Relaxed structures: MgY2Te4

One point defect at a time was put into MgY2Te4: Y-on-Mg antisite; Te vacancy (4-fold site); Y vacancy. The perfect cell has 28 atoms. Its lattice was held, and the atoms relaxed.

A neutral Y-on-Mg antisite in MgY2Te4 (P-6m2), 28-atom cell, spin-polarized, relaxed in PBE (Quantum ESPRESSO):
{"group": "P-6m2", "cell": {"a": 10.451, "c": 12.086}, "sites": [["Mg", "3k", 0.0077, 0.5038, 0.5], ["Te", "1c", "1/3", "2/3", 0], ["Te", "1d", "1/3", "2/3", 0.5], ["Te", "2g", 0, 0, 0.2426], ["Te", "3j", 0.3518, 0.1759, 0], ["Te", "3k", 0.336, 0.168, 0.5], ["Te", "6n", 0.0001, 0.5001, 0.2623], ["Y", "1b", 0, 0, 0.5], ["Y", "2h", "1/3", "2/3", 0.2343], ["Y", "6n", 0.3334, 0.1667, 0.2338]]}

A neutral Te vacancy (4-fold site) in MgY2Te4 (P-6m2), 28-atom cell, relaxed in PBE (Quantum ESPRESSO):
{"group": "P3m1", "cell": {"a": 10.451, "c": 12.086}, "sites": [["Mg", "1a", 0, 0, 0.5457], ["Mg", "3d", 0.5016, 0.0033, 0.5045], ["Te", "1a", 0, 0, 0.2879], ["Te", "1b", "1/3", "2/3", 0.4999], ["Te", "1b", "1/3", "2/3", 0.9999], ["Te", "3d", 0.2899, 0.1449, 0.9894], ["Te", "3d", 0.3359, 0.168, 0.4981], ["Te", "3d", 0.5019, 0.0039, 0.261], ["Te", "3d", 0.5021, 0.0042, 0.7451], ["Y", "1b", "1/3", "2/3", 0.2333], ["Y", "1b", "1/3", "2/3", 0.7645], ["Y", "3d", 0.3158, 0.1579, 0.7541], ["Y", "3d", 0.3259, 0.163, 0.2241]]}

A neutral Y vacancy in MgY2Te4 (P-6m2), 28-atom cell, spin-polarized, relaxed in PBE (Quantum ESPRESSO):
{"group": "P3m1", "cell": {"a": 10.451, "c": 12.086}, "sites": [["Mg", "1c", "2/3", "1/3", 0.5043], ["Mg", "3d", 0.1619, 0.3238, 0.5116], ["Te", "1a", 0, 0, 0.4893], ["Te", "1a", 0, 0, 0.9823], ["Te", "1c", "2/3", "1/3", 0.2611], ["Te", "1c", "2/3", "1/3", 0.7418], ["Te", "3d", 0.0033, 0.5017, 0.4971], ["Te", "3d", 0.1649, 0.3298, 0.75], ["Te", "3d", 0.1663, 0.3326, 0.2526], ["Te", "3d", 0.5074, 0.0148, 0.0006], ["Y", "1a", 0, 0, 0.2324], ["Y", "3d", 0.0002, 0.5001, 0.2347], ["Y", "3d", 0.01, 0.505, 0.7609]]}
